Relaxed structures: Cmcm ZrGe2(001) on Fddd TiSi2(111)

3 cells of ZrGe2(001) on 4 of TiSi2(111), with [3-10] along [1-21]; the film is strained by +3.1% and +0.9% in the plane and −1.2% along its normal. The learned potential PET-MAD placed the film on the substrate, for up to three pairs of terminations. DFT then relaxed up to 6 Å on each side of the interface, with the rest of the substrate held and the rest of the film rigid, and the same atoms of each slab alone.

The interface (42 Ge, 64 Si, 32 Ti and 21 Zr atoms), relaxed in r2SCAN+rVV10:
159
Lattice="8.3134 -4.729 0 2.399 9.4581 0 0 0 40.32" pbc="T T F"
Si 2.395 -0.76 6.753
Si 7.151 -0.76 6.753
Si 3.594 3.969 6.753
Si 8.351 3.969 6.753
Si 8.448 -2.696 7.331
Si 4.891 2.034 7.331
Si 9.648 2.034 7.331
Si 6.091 6.763 7.331
Ti 4.818 -0.42 7.676
Ti 1.262 4.309 7.676
Ti 6.018 4.309 7.676
Ti 2.461 9.039 7.676
Ti 5.993 -3.191 8.476
Ti 2.436 1.538 8.476
Ti 7.193 1.538 8.476
Ti 3.636 6.267 8.476
Si 2.482 -0.974 9.088
Si 7.238 -0.974 9.088
Si 3.681 3.755 9.088
Si 8.438 3.755 9.088
Si 8.402 -3.79 9.818
Si 4.845 0.939 9.818
Si 9.602 0.939 9.818
Si 6.045 5.668 9.818
Si 4.775 -1.561 10.09
Si 1.218 3.168 10.09
Si 5.975 3.168 10.09
Si 2.418 7.897 10.09
Si 2.374 0.414 11.064
Si 7.13 0.414 11.064
Si 3.574 5.144 11.064
Si 8.33 5.144 11.064
Ti 7.188 -2.147 11.374
Ti 3.631 2.582 11.374
Ti 8.388 2.582 11.374
Ti 4.831 7.311 11.374
Ti 4.798 -0.218 12.281
Ti 1.241 4.511 12.281
Ti 5.998 4.511 12.281
Ti 2.441 9.24 12.281
Si 4.819 -2.74 12.605
Si 1.262 1.989 12.605
Si 6.018 1.989 12.605
Si 2.461 6.718 12.605
Si 2.441 -0.826 13.534
Si 7.197 -0.826 13.534
Si 3.64 3.903 13.534
Si 8.397 3.903 13.534
Si 7.135 -3.327 13.815
Si 3.578 1.402 13.815
Si 8.334 1.402 13.815
Si 4.777 6.131 13.815
Si 4.757 -1.414 14.744
Si 1.2 3.315 14.744
Si 5.956 3.315 14.744
Si 2.399 8.044 14.744
Ti 1.22 0.793 15.068
Ti 5.977 0.793 15.068
Ti 2.42 5.522 15.068
Ti 7.176 5.522 15.068
Ti 7.137 -2.01 15.982
Ti 3.576 2.726 15.98
Ti 8.328 2.728 16.002
Ti 4.775 7.43 16.012
Si 3.63 0.146 16.206
Si 8.378 0.204 16.289
Si 4.813 4.912 16.335
Si 9.577 4.901 16.279
Si 1.247 2.135 17.244
Si 2.429 6.878 17.244
Si 4.769 -2.581 17.269
Si 6.017 2.13 17.264
Si 1.173 -0.379 17.534
Si 5.91 -0.351 17.505
Si 2.348 4.387 17.519
Si 7.129 4.354 17.559
Si 3.528 1.475 18.135
Si 7.199 -3.237 18.316
Si 8.303 1.549 18.436
Si 4.762 6.26 18.476
Ti 8.26 -0.983 18.684
Ti 9.527 3.751 18.823
Ti 3.599 -0.961 18.912
Ti 4.728 3.728 18.893
Ti 1.232 0.927 19.747
Ti 2.254 5.747 19.713
Si 6.003 -1.74 19.843
Ti 6.116 0.762 19.809
Ti 7.047 5.593 19.785
Si 2.127 3.298 19.884
Si 3.641 7.873 19.894
Si 7.128 3.073 20.031
Si 3.807 1.667 20.372
Si 7.158 -3.776 20.667
Si 8.319 -0.36 21.133
Si 4.41 5.08 21.105
Ge 5.589 7.018 21.902
Ge 8.064 4.424 22.083
Ge 6.174 -0.899 22.245
Ge 0.952 1.628 22.27
Ge 1.856 5.394 22.276
Zr 2.539 8.221 22.317
Ge 4.737 3.027 22.402
Zr 3.665 0.313 22.527
Zr 7.306 1.822 22.553
Ge 7.561 -3.879 24.11
Zr 8.505 -1.044 24.076
Zr 4.949 -2.633 24.188
Ge 2.162 -1.228 24.165
Ge 2.816 2.426 24.16
Ge 6.432 4.014 24.211
Zr 3.812 5.217 24.194
Ge 5.748 0.501 24.329
Ge 9.367 2.097 24.254
Ge 6.454 -1.209 26.042
Ge 1.001 1.614 25.995
Ge 8.194 4.772 26.044
Ge 1.692 5.113 26.034
Ge 5.278 6.687 26.041
Zr 3.65 0.346 26.064
Zr 7.269 1.97 26.089
Ge 4.594 3.188 26.054
Zr 2.524 8.248 26.064
Ge 7.573 -3.882 27.91
Zr 4.939 -2.661 27.911
Ge 2.204 -1.103 27.912
Zr 8.51 -1.085 27.911
Ge 5.775 0.473 27.912
Ge 9.346 2.049 27.912
Ge 2.83 2.423 27.91
Ge 6.401 4 27.91
Zr 3.767 5.221 27.911
Zr 3.677 0.406 29.727
Zr 7.248 1.983 29.727
Zr 2.505 8.288 29.727
Ge 6.443 -1.216 29.769
Ge 1.037 1.63 29.777
Ge 4.608 3.206 29.777
Ge 8.179 4.783 29.777
Ge 1.701 5.089 29.769
Ge 5.271 6.666 29.769
Ge 2.209 -1.121 31.541
Ge 5.78 0.455 31.541
Ge 9.351 2.031 31.541
Ge 7.561 -3.879 31.735
Zr 4.926 -2.613 31.719
Zr 8.497 -1.037 31.719
Ge 2.819 2.426 31.735
Ge 6.389 4.002 31.735
Zr 3.754 5.269 31.719
Zr 3.716 0.304 33.325
Zr 7.287 1.881 33.325
Zr 2.544 8.186 33.325
Ge 1.068 1.547 33.468
Ge 4.639 3.123 33.468
Ge 8.21 4.699 33.468
Ge 6.302 -0.806 33.636
Ge 1.56 5.5 33.636
Ge 5.13 7.076 33.636

The strained slab of Cmcm ZrGe2(001) alone (42 Ge and 21 Zr atoms), relaxed in r2SCAN+rVV10:
63
Lattice="8.3134 -4.729 0 2.399 9.4581 0 0 0 25.6" pbc="T T F"
Ge 6.283 -0.809 7.128
Ge 1.541 5.497 7.128
Ge 5.111 7.073 7.128
Ge 1.062 1.516 7.228
Ge 4.633 3.092 7.228
Ge 8.204 4.668 7.228
Zr 3.698 0.282 7.372
Zr 7.268 1.859 7.372
Zr 2.526 8.164 7.372
Ge 7.552 -3.888 8.973
Zr 4.909 -2.619 8.974
Zr 8.479 -1.043 8.974
Ge 2.809 2.417 8.973
Ge 6.38 3.994 8.974
Zr 3.737 5.263 8.974
Ge 2.166 -1.079 9.178
Ge 5.736 0.497 9.178
Ge 9.307 2.074 9.178
Ge 6.417 -1.195 10.924
Ge 1.015 1.635 10.931
Ge 4.586 3.212 10.931
Ge 8.157 4.788 10.931
Ge 1.674 5.11 10.924
Ge 5.245 6.687 10.924
Zr 3.662 0.385 10.986
Zr 7.233 1.961 10.986
Zr 2.49 8.267 10.986
Ge 7.549 -3.877 12.8
Zr 4.915 -2.656 12.802
Ge 2.18 -1.098 12.802
Zr 8.486 -1.08 12.802
Ge 5.751 0.478 12.802
Ge 9.322 2.055 12.802
Ge 2.806 2.428 12.8
Ge 6.377 4.005 12.8
Zr 3.743 5.226 12.802
Zr 3.653 0.411 14.617
Zr 7.224 1.988 14.617
Zr 2.481 8.293 14.617
Ge 6.419 -1.211 14.66
Ge 1.013 1.635 14.667
Ge 4.584 3.211 14.667
Ge 8.155 4.788 14.667
Ge 1.677 5.095 14.66
Ge 5.248 6.671 14.66
Ge 2.185 -1.116 16.432
Ge 5.756 0.46 16.432
Ge 9.327 2.036 16.432
Ge 7.538 -3.874 16.625
Zr 4.902 -2.608 16.609
Zr 8.473 -1.031 16.609
Ge 2.795 2.431 16.625
Ge 6.366 4.008 16.625
Zr 3.731 5.274 16.609
Zr 3.692 0.309 18.216
Zr 7.263 1.886 18.216
Zr 2.52 8.191 18.216
Ge 1.044 1.552 18.358
Ge 4.615 3.128 18.358
Ge 8.186 4.704 18.358
Ge 6.279 -0.801 18.526
Ge 1.536 5.505 18.526
Ge 5.107 7.081 18.526
